Relaxed structures from a DFT study of these cases, among others:
- the reaction Al(C2H5)* + F* + C2H6(g) → Al(C2H5)2* + HF(g) at a top Al atom (originally bonded to 4 F and 2 O) on amorphous AlOF
- the reaction Al(C2H5)2* + F* → Al vacancy + AlF(C2H5)2(g) at a top Al atom (originally bonded to 4 F and 2 O) on amorphous AlOF
- the reaction Al* + 3 F* → Al vacancy + AlF3(g) at a top Al atom (originally bonded to 4 F and 2 O) on amorphous AlOF
- the reaction Al* + 3 F* + 2 C2H6(g) → Al vacancy + AlF(C2H5)2(g) + 2 HF(g) at a top Al atom (originally bonded to 4 F and 2 O) on amorphous AlOF
- the vacancy left by removing a top Al atom (originally bonded to 4 F and 2 O) and 3 F on amorphous AlOF
- gaseous AlF(C2H5)2
- the reaction Al(C2H5)* + F* + Zn(C2H5)2(g) → Al(C2H5)2* + ZnF(C2H5)(g) at a top Al atom (originally bonded to 4 F and 2 O) on amorphous AlOF
- the reaction Al* + 3 F* + 2 Zn(C2H5)2(g) → Al vacancy + AlF(C2H5)2(g) + 2 ZnF(C2H5)(g) at a top Al atom (originally bonded to 4 F and 2 O) on amorphous AlOF

They can include metastable forms and reference structures, such as a clean host or a free molecule. Learned potentials proposed many of the starting structures, and made any amorphous part.

A slab (Al36C4F34H10O36), relaxed in r2SCAN+rVV10 with the first 50 atoms held:
120
Lattice="11.8 0 0 0 11.8 0 0 0 30" pbc="T T F"
F 10.697 7.894 6
F 9.956 0.698 6.312
F 0.081 10.541 6.388
F 7.578 2.884 6.626
F 10.168 3.12 6.922
Al 11.182 9.065 7.038
F 0.736 4.896 7.112
F 4.406 11.67 7.09
F 0.494 1.266 7.216
F 5.581 4.692 7.21
Al 8.903 1.732 7.39
Al 10.992 11.716 7.613
F 3.149 5.864 7.743
O 7.801 0.434 7.751
O 10.007 10.14 7.834
Al 11.315 3.894 7.93
F 7.989 8.231 7.868
F 2.638 10.022 7.952
Al 6.657 3.512 8.078
O 0.449 8.503 8.326
O 5.63 2.116 8.474
Al 1.987 4.706 8.517
Al 3.735 11.307 8.586
O 10.121 1.186 8.706
Al 4.669 5.369 8.722
Al 6.506 0.613 8.793
F 8.25 3.054 8.789
O 0.904 3.211 8.783
F 10.396 4.955 8.819
Al 1.187 1.349 8.881
O 0.516 11.398 8.9
O 2.969 1.115 9.017
O 3.532 3.892 8.958
O 5.281 7.063 9.12
Al 8.951 9.459 9.069
Al 6.886 7.761 9.151
Al 1.305 9.852 9.228
F 1.041 6.029 9.378
O 5.343 11.234 9.398
Al 4.187 2.355 9.492
O 6.14 4.533 9.494
Al 11.675 7.544 9.806
O 9.956 8.141 9.762
O 7.263 9.385 9.835
O 7.86 6.577 10.014
F 2.766 10.49 10.148
Al 9.255 0.782 10.188
F 3.42 5.972 10.242
F 9.342 10.8 10.253
O 7.462 0.971 10.381
F 0.748 1.499 10.617
O 0.749 8.891 10.708
Al 5.929 10.281 10.807
Al 6.996 5.246 10.91
Al 4.459 7.208 10.916
Al 9.3 7.026 11.041
O 4.913 8.895 11.004
O 4.935 2 11.069
O 11.017 6.393 11.106
Al 6.672 2.092 11.529
F 2.371 3.383 11.476
O 10.021 1.207 11.63
O 5.599 6.04 11.712
O 7.329 3.684 11.841
F 11.701 3.618 11.9
O 4.703 11.137 11.985
F 2.597 1.064 12.198
Al 1.054 2.212 12.178
O 3.236 7.804 12.211
Al 11.727 5.366 12.322
O 8.314 5.879 12.315
Al 3.751 9.592 12.276
O 9.184 8.19 12.399
Al 0.661 9.347 12.394
F 6.95 9.934 12.405
Al 4.488 1.015 12.59
O 1.594 5.469 12.777
O 2.116 10.255 12.835
Al 10.573 0.237 12.907
O 10.986 10.233 12.886
Al 2.863 4.171 13.037
O 6.346 1.212 13.053
O 0.41 0.871 13.217
F 4.067 2.85 13.286
F 0.747 7.863 13.261
Al 9.305 9.701 13.32
Al 8.175 4.426 13.382
H 10.302 3.075 13.5
Al 5.535 5.897 13.484
Al 2.479 6.854 13.48
O 8.958 11.465 13.633
F 1.641 3.05 13.727
O 3.829 5.514 13.666
F 10.783 5.548 13.67
Al 8.234 7.243 13.651
O 6.407 7.409 13.826
F 4.703 9.33 13.849
Al 1.904 11.75 13.803
H 8.954 2.122 13.987
Al 6.465 9.187 14.012
F 3.622 0.442 14.145
C 9.413 3.108 14.127
Al 7.42 0.413 14.211
H 5.571 3.679 14.414
O 8.215 8.914 14.486
C 6.327 4.432 14.639
F 8.565 5.966 14.757
F 6.473 10.814 14.758
H 7.166 3.773 14.923
F 2.578 7.45 15.027
F 1.4 11.329 15.32
F 7.54 1.265 15.619
C 9.801 3.298 15.596
H 10.354 4.228 15.718
H 5.087 5.771 15.919
H 10.427 2.48 15.964
C 5.978 5.134 15.984
H 8.927 3.34 16.248
H 6.806 5.749 16.329
H 5.757 4.386 16.746

A slab (Al36C4F34H10O36), relaxed in r2SCAN+rVV10 with the first 50 atoms held:
120
Lattice="11.8 0 0 0 11.8 0 0 0 30" pbc="T T F"
F 10.697 7.894 6
F 9.956 0.698 6.312
F 0.081 10.541 6.388
F 7.578 2.884 6.626
F 10.168 3.12 6.922
Al 11.182 9.065 7.038
F 0.736 4.896 7.112
F 4.406 11.67 7.09
F 0.494 1.266 7.216
F 5.581 4.692 7.21
Al 8.903 1.732 7.39
Al 10.992 11.716 7.613
F 3.149 5.864 7.743
O 7.801 0.434 7.751
O 10.007 10.14 7.834
Al 11.315 3.894 7.93
F 7.989 8.231 7.868
F 2.638 10.022 7.952
Al 6.657 3.512 8.078
O 0.449 8.503 8.326
O 5.63 2.116 8.474
Al 1.987 4.706 8.517
Al 3.735 11.307 8.586
O 10.121 1.186 8.706
Al 4.669 5.369 8.722
Al 6.506 0.613 8.793
F 8.25 3.054 8.789
O 0.904 3.211 8.783
F 10.396 4.955 8.819
Al 1.187 1.349 8.881
O 0.516 11.398 8.9
O 2.969 1.115 9.017
O 3.532 3.892 8.958
O 5.281 7.063 9.12
Al 8.951 9.459 9.069
Al 6.886 7.761 9.151
Al 1.305 9.852 9.228
F 1.041 6.029 9.378
O 5.343 11.234 9.398
Al 4.187 2.355 9.492
O 6.14 4.533 9.494
Al 11.675 7.544 9.806
O 9.956 8.141 9.762
O 7.263 9.385 9.835
O 7.86 6.577 10.014
F 2.766 10.49 10.148
Al 9.255 0.782 10.188
F 3.42 5.972 10.242
F 9.342 10.8 10.253
O 7.462 0.971 10.381
F 0.747 1.501 10.616
O 0.749 8.891 10.708
Al 5.929 10.28 10.807
Al 6.997 5.245 10.911
Al 4.459 7.208 10.915
Al 9.3 7.025 11.04
O 4.913 8.895 11.003
O 4.935 1.999 11.069
O 11.017 6.392 11.105
Al 6.672 2.091 11.529
F 2.37 3.384 11.477
O 10.021 1.205 11.631
O 5.599 6.04 11.712
O 7.329 3.682 11.842
F 11.701 3.619 11.904
O 4.703 11.137 11.985
F 2.598 1.065 12.196
Al 1.055 2.211 12.178
O 3.237 7.803 12.211
Al 11.727 5.367 12.323
O 8.311 5.878 12.315
Al 3.751 9.592 12.277
O 9.186 8.187 12.401
Al 0.66 9.346 12.394
F 6.95 9.932 12.406
Al 4.486 1.015 12.589
O 1.594 5.469 12.781
O 2.116 10.253 12.835
Al 10.573 0.235 12.907
O 10.986 10.232 12.885
Al 2.862 4.17 13.039
O 6.345 1.21 13.053
O 0.41 0.869 13.217
F 4.066 2.848 13.287
F 0.746 7.862 13.261
Al 9.305 9.698 13.322
Al 8.171 4.425 13.385
H 10.305 3.081 13.504
Al 5.534 5.896 13.483
Al 2.48 6.854 13.481
O 8.958 11.463 13.633
F 1.64 3.048 13.729
O 3.83 5.513 13.669
F 10.78 5.561 13.668
Al 8.234 7.241 13.652
O 6.407 7.407 13.828
F 4.703 9.329 13.849
Al 1.902 11.746 13.804
H 8.957 2.123 13.982
Al 6.465 9.185 14.014
F 3.619 0.441 14.145
C 9.413 3.11 14.127
Al 7.42 0.412 14.211
H 5.565 3.681 14.405
O 8.215 8.912 14.487
C 6.327 4.426 14.636
F 8.562 5.962 14.757
F 6.473 10.813 14.759
H 7.158 3.754 14.911
F 2.581 7.455 15.026
F 1.395 11.322 15.32
F 7.54 1.268 15.617
C 9.795 3.296 15.599
H 10.358 4.22 15.724
H 5.084 5.739 15.934
H 10.409 2.471 15.972
C 5.984 5.117 15.988
H 8.918 3.347 16.246
H 6.807 5.741 16.329
H 5.784 4.361 16.749

A slab (Al36C4F34H10O36), relaxed in r2SCAN+rVV10 with the first 50 atoms held:
120
Lattice="11.8 0 0 0 11.8 0 0 0 30" pbc="T T F"
F 10.697 7.894 6
F 9.956 0.698 6.312
F 0.081 10.541 6.388
F 7.578 2.884 6.626
F 10.168 3.12 6.922
Al 11.182 9.065 7.038
F 0.736 4.896 7.112
F 4.406 11.67 7.09
F 0.494 1.266 7.216
F 5.581 4.692 7.21
Al 8.903 1.732 7.39
Al 10.992 11.716 7.613
F 3.149 5.864 7.743
O 7.801 0.434 7.751
O 10.007 10.14 7.834
Al 11.315 3.894 7.93
F 7.989 8.231 7.868
F 2.638 10.022 7.952
Al 6.657 3.512 8.078
O 0.449 8.503 8.326
O 5.63 2.116 8.474
Al 1.987 4.706 8.517
Al 3.735 11.307 8.586
O 10.121 1.186 8.706
Al 4.669 5.369 8.722
Al 6.506 0.613 8.793
F 8.25 3.054 8.789
O 0.904 3.211 8.783
F 10.396 4.955 8.819
Al 1.187 1.349 8.881
O 0.516 11.398 8.9
O 2.969 1.115 9.017
O 3.532 3.892 8.958
O 5.281 7.063 9.12
Al 8.951 9.459 9.069
Al 6.886 7.761 9.151
Al 1.305 9.852 9.228
F 1.041 6.029 9.378
O 5.343 11.234 9.398
Al 4.187 2.355 9.492
O 6.14 4.533 9.494
Al 11.675 7.544 9.806
O 9.956 8.141 9.762
O 7.263 9.385 9.835
O 7.86 6.577 10.014
F 2.766 10.49 10.148
Al 9.255 0.782 10.188
F 3.42 5.972 10.242
F 9.342 10.8 10.253
O 7.462 0.971 10.381
F 0.719 1.479 10.606
O 0.772 8.872 10.71
Al 5.936 10.286 10.796
Al 7 5.243 10.923
Al 9.297 7.019 11.04
Al 4.481 7.19 10.954
O 4.927 1.992 11.058
O 11.014 6.381 11.112
O 5.022 8.856 11.131
Al 6.657 2.119 11.5
F 2.364 3.353 11.465
O 10.008 1.136 11.661
O 5.595 6.002 11.742
O 7.34 3.679 11.841
F 11.69 3.542 11.904
O 4.722 11.115 12.039
F 2.611 1.033 12.129
Al 1.068 2.15 12.172
F 7.181 10.475 12.163
Al 11.711 5.297 12.293
O 8.293 5.862 12.302
O 3.272 7.772 12.263
O 9.15 8.169 12.408
Al 0.743 9.286 12.406
Al 3.873 9.531 12.439
Al 4.441 1.013 12.567
O 1.572 5.42 12.773
Al 10.616 0.136 12.892
O 11.058 10.137 12.935
O 2.181 10.19 12.903
O 6.344 1.215 13.023
Al 2.844 4.125 13.03
O 0.441 0.793 13.205
F 4.063 2.807 13.27
F 0.76 7.792 13.255
Al 8.19 4.419 13.412
Al 9.394 9.58 13.428
Al 5.512 5.838 13.521
Al 2.473 6.794 13.494
Al 7.313 11.655 13.475
H 10.099 2.749 13.579
F 10.713 5.358 13.615
Al 8.15 7.225 13.625
F 1.642 2.986 13.719
O 3.804 5.453 13.674
O 9.042 11.356 13.654
O 6.374 7.325 13.925
Al 1.896 11.672 13.862
F 4.781 9.303 13.984
F 3.575 0.453 14.146
H 8.613 2.072 14.196
C 9.245 2.973 14.222
H 5.556 3.611 14.474
O 8.221 8.837 14.542
C 6.292 4.387 14.683
F 8.554 5.911 14.706
Al 6.375 8.899 14.843
F 6.557 10.796 14.751
H 7.161 3.777 14.961
F 2.543 7.377 15.045
F 1.361 11.284 15.373
C 9.71 3.223 15.661
H 10.375 4.085 15.705
H 5.032 5.737 15.943
C 5.932 5.117 16.012
H 10.243 2.365 16.08
H 8.873 3.435 16.333
H 6.743 5.763 16.339
F 5.988 8.694 16.425
H 5.732 4.386 16.797

A slab (Al36C4F34H10O36), relaxed in r2SCAN+rVV10 with the first 50 atoms held:
120
Lattice="11.8 0 0 0 11.8 0 0 0 30" pbc="T T F"
F 10.697 7.894 6
F 9.956 0.698 6.312
F 0.081 10.541 6.388
F 7.578 2.884 6.626
F 10.168 3.12 6.922
Al 11.182 9.065 7.038
F 0.736 4.896 7.112
F 4.406 11.67 7.09
F 0.494 1.266 7.216
F 5.581 4.692 7.21
Al 8.903 1.732 7.39
Al 10.992 11.716 7.613
F 3.149 5.864 7.743
O 7.801 0.434 7.751
O 10.007 10.14 7.834
Al 11.315 3.894 7.93
F 7.989 8.231 7.868
F 2.638 10.022 7.952
Al 6.657 3.512 8.078
O 0.449 8.503 8.326
O 5.63 2.116 8.474
Al 1.987 4.706 8.517
Al 3.735 11.307 8.586
O 10.121 1.186 8.706
Al 4.669 5.369 8.722
Al 6.506 0.613 8.793
F 8.25 3.054 8.789
O 0.904 3.211 8.783
F 10.396 4.955 8.819
Al 1.187 1.349 8.881
O 0.516 11.398 8.9
O 2.969 1.115 9.017
O 3.532 3.892 8.958
O 5.281 7.063 9.12
Al 8.951 9.459 9.069
Al 6.886 7.761 9.151
Al 1.305 9.852 9.228
F 1.041 6.029 9.378
O 5.343 11.234 9.398
Al 4.187 2.355 9.492
O 6.14 4.533 9.494
Al 11.675 7.544 9.806
O 9.956 8.141 9.762
O 7.263 9.385 9.835
O 7.86 6.577 10.014
F 2.766 10.49 10.148
Al 9.255 0.782 10.188
F 3.42 5.972 10.242
F 9.342 10.8 10.253
O 7.462 0.971 10.381
F 0.719 1.479 10.606
O 0.772 8.872 10.709
Al 5.936 10.286 10.796
Al 7 5.243 10.923
Al 9.297 7.018 11.04
Al 4.481 7.19 10.954
O 4.927 1.992 11.058
O 11.014 6.381 11.112
O 5.022 8.856 11.131
Al 6.657 2.119 11.501
F 2.364 3.353 11.465
O 10.009 1.136 11.66
O 5.595 6.002 11.742
O 7.34 3.679 11.84
F 11.69 3.541 11.904
O 4.722 11.115 12.039
F 2.611 1.034 12.128
Al 1.069 2.15 12.172
F 7.181 10.475 12.164
Al 11.711 5.297 12.294
O 8.293 5.862 12.302
O 3.273 7.771 12.263
O 9.15 8.169 12.408
Al 0.743 9.285 12.406
Al 3.873 9.53 12.439
Al 4.44 1.012 12.567
O 1.572 5.42 12.773
Al 10.616 0.136 12.892
O 11.058 10.137 12.935
O 2.181 10.19 12.903
O 6.344 1.215 13.024
Al 2.844 4.125 13.031
O 0.441 0.793 13.205
F 4.063 2.807 13.27
F 0.759 7.792 13.255
Al 8.19 4.419 13.412
Al 9.394 9.579 13.428
Al 5.512 5.838 13.521
Al 2.473 6.794 13.493
Al 7.313 11.655 13.475
H 10.102 2.751 13.579
F 10.714 5.359 13.615
Al 8.151 7.225 13.625
F 1.642 2.986 13.719
O 3.804 5.453 13.674
O 9.042 11.355 13.654
O 6.374 7.325 13.926
Al 1.895 11.671 13.862
F 4.781 9.303 13.984
F 3.573 0.452 14.146
H 8.615 2.071 14.193
C 9.246 2.973 14.221
H 5.559 3.608 14.471
O 8.221 8.837 14.543
C 6.293 4.386 14.682
F 8.554 5.911 14.706
Al 6.375 8.898 14.843
F 6.558 10.796 14.751
H 7.162 3.777 14.961
F 2.543 7.378 15.044
F 1.36 11.283 15.373
C 9.708 3.222 15.662
H 10.373 4.084 15.707
H 5.034 5.739 15.941
C 5.931 5.114 16.011
H 10.24 2.364 16.081
H 8.869 3.434 16.332
H 6.744 5.756 16.342
F 5.988 8.694 16.425
H 5.725 4.382 16.793

A slab (Al36C4F34H10O36), relaxed in r2SCAN+rVV10 with the first 50 atoms held:
120
Lattice="11.8 0 0 0 11.8 0 0 0 30" pbc="T T F"
F 10.697 7.894 6
F 9.956 0.698 6.312
F 0.081 10.541 6.388
F 7.578 2.884 6.626
F 10.168 3.12 6.922
Al 11.182 9.065 7.038
F 0.736 4.896 7.112
F 4.406 11.67 7.09
F 0.494 1.266 7.216
F 5.581 4.692 7.21
Al 8.903 1.732 7.39
Al 10.992 11.716 7.613
F 3.149 5.864 7.743
O 7.801 0.434 7.751
O 10.007 10.14 7.834
Al 11.315 3.894 7.93
F 7.989 8.231 7.868
F 2.638 10.022 7.952
Al 6.657 3.512 8.078
O 0.449 8.503 8.326
O 5.63 2.116 8.474
Al 1.987 4.706 8.517
Al 3.735 11.307 8.586
O 10.121 1.186 8.706
Al 4.669 5.369 8.722
Al 6.506 0.613 8.793
F 8.25 3.054 8.789
O 0.904 3.211 8.783
F 10.396 4.955 8.819
Al 1.187 1.349 8.881
O 0.516 11.398 8.9
O 2.969 1.115 9.017
O 3.532 3.892 8.958
O 5.281 7.063 9.12
Al 8.951 9.459 9.069
Al 6.886 7.761 9.151
Al 1.305 9.852 9.228
F 1.041 6.029 9.378
O 5.343 11.234 9.398
Al 4.187 2.355 9.492
O 6.14 4.533 9.494
Al 11.675 7.544 9.806
O 9.956 8.141 9.762
O 7.263 9.385 9.835
O 7.86 6.577 10.014
F 2.766 10.49 10.148
Al 9.255 0.782 10.188
F 3.42 5.972 10.242
F 9.342 10.8 10.253
O 7.462 0.971 10.381
F 0.723 1.49 10.61
O 0.776 8.87 10.709
Al 5.94 10.29 10.799
Al 6.999 5.245 10.925
Al 4.48 7.195 10.948
Al 9.297 7.016 11.039
O 4.921 1.99 11.058
O 11.012 6.379 11.109
O 5.024 8.859 11.129
Al 6.65 2.119 11.497
F 2.341 3.35 11.468
O 10.041 1.118 11.644
O 5.595 6.011 11.738
O 7.319 3.68 11.846
F 11.654 3.549 11.96
O 4.723 11.119 12.036
F 2.605 1.032 12.149
Al 1.047 2.159 12.185
F 7.181 10.486 12.173
Al 11.703 5.315 12.313
O 8.295 5.849 12.311
O 3.275 7.776 12.262
O 9.143 8.165 12.405
Al 0.755 9.284 12.405
Al 3.879 9.533 12.439
Al 4.442 1.013 12.57
O 1.572 5.423 12.766
Al 10.633 0.117 12.884
O 11.065 10.124 12.932
O 2.188 10.193 12.903
O 6.351 1.22 13.022
Al 2.838 4.128 13.027
O 0.441 0.791 13.214
F 4.06 2.812 13.263
F 0.771 7.793 13.257
H 9.428 2.264 13.384
Al 8.147 4.411 13.436
Al 9.396 9.575 13.423
Al 5.502 5.857 13.515
Al 2.472 6.797 13.49
Al 7.327 11.67 13.49
Al 8.158 7.217 13.63
O 9.054 11.355 13.642
F 1.642 2.991 13.729
O 3.799 5.458 13.665
F 10.741 5.47 13.652
O 6.379 7.333 13.92
Al 1.912 11.681 13.855
F 4.791 9.311 13.983
F 3.595 0.453 14.152
C 9.244 2.96 14.208
H 10.216 3.383 14.467
H 5.525 3.63 14.47
O 8.233 8.833 14.547
C 6.259 4.406 14.682
F 8.532 5.896 14.72
Al 6.385 8.903 14.841
F 6.572 10.799 14.76
H 7.118 3.798 14.984
F 2.557 7.381 15.041
H 7.714 1.765 15.274
C 8.703 2.218 15.44
F 1.384 11.294 15.37
H 9.369 1.421 15.782
H 5.001 5.781 15.922
C 5.888 5.144 16.004
H 8.571 2.893 16.29
H 6.706 5.775 16.345
F 5.996 8.694 16.422
H 5.662 4.415 16.784
